Relaxed crystal structures

PbPoO3 (R3c), relaxed in r2SCAN+rVV10:
{"group": "R3c", "cell": {"a": 6.315, "c": 13.914}, "sites": [["Pb", "6a", 0, 0, 0], ["Po", "6a", 0, 0, 0.2659], ["O", "18b", 0.0596, 0.4367, 0.0293]]}

PbPoO3 (Cc), relaxed in r2SCAN+rVV10:
{"group": "Cc", "cell": {"a": 10.321, "b": 5.961, "c": 5.925, "beta": 117.56}, "sites": [["Pb", "4a", 0, 0.2494, 0], ["Po", "4a", 0.7244, 0.2474, 0.2463], ["O", "4a", 0.0082, 0.6682, 0.095], ["O", "4a", 0.7318, 0.0892, 0.5823], ["O", "4a", 0.1527, 0.0283, 0.3994]]}

PbPoO3 (Cc), relaxed in r2SCAN:
{"group": "Cc", "cell": {"a": 10.678, "b": 5.906, "c": 5.981, "beta": 117.36}, "sites": [["Pb", "4a", 0, 0.2498, 0], ["Po", "4a", 0.7156, 0.2463, 0.2412], ["O", "4a", 0.008, 0.6707, 0.0982], ["O", "4a", 0.7218, 0.0866, 0.5796], ["O", "4a", 0.1473, 0.0347, 0.4004]]}

PbPoSe3 (R3m), relaxed in r2SCAN+rVV10:
{"group": "R3m", "cell": {"a": 4.143, "c": 29.524}, "sites": [["Se", "3a", 0, 0, 0], ["Po", "3a", 0, 0, 0.3906], ["Se", "3a", 0, 0, 0.7787], ["Pb", "3a", 0, 0, 0.5824], ["Se", "3a", 0, 0, 0.1978]]}

PbPoS3 (R3c), relaxed in r2SCAN+rVV10:
{"group": "R3c", "cell": {"a": 7.094, "c": 19.424}, "sites": [["Pb", "6a", 0, 0, 0], ["Po", "6a", 0, 0, 0.2862], ["S", "18b", 0.0161, 0.3983, 0.0613]]}

PbPoO3 (Pna21), relaxed in r2SCAN+rVV10:
{"group": "Pna2_1", "cell": {"a": 6.048, "b": 5.797, "c": 9.438}, "sites": [["Pb", "4a", 0.0492, 1, 0.295], ["Po", "4a", 0.0001, 0.5055, 0.0116], ["O", "4a", 0.4717, 0.0853, 0.3024], ["O", "4a", 0.3347, 0.6632, 0.0212], ["O", "4a", 0.2901, 0.6987, 0.4446]]}

CsPbH3 (R3m), relaxed in r2SCAN:
{"group": "R3m", "cell": {"a": 7.044, "c": 8.133}, "sites": [["Cs", "3a", 0, 0, 0.51], ["Pb", "3a", 0, 0, 0.0222], ["H", "9b", 0.126, -0.126, -0.1185]]}
